Relaxed crystal structures

AlTi2V2N3 (P63/mmc), no spin, relaxed in r2SCAN:
{"group": "P6_3/mmc", "cell": {"a": 2.934, "c": 22.85}, "sites": [["Al", "2c", "1/3", "2/3", 0.25], ["Ti", "4f", "1/3", "2/3", 0.056], ["V", "4e", 0, 0, 0.1545], ["N", "2a", 0, 0, 0], ["N", "4f", "1/3", "2/3", 0.6085]]}
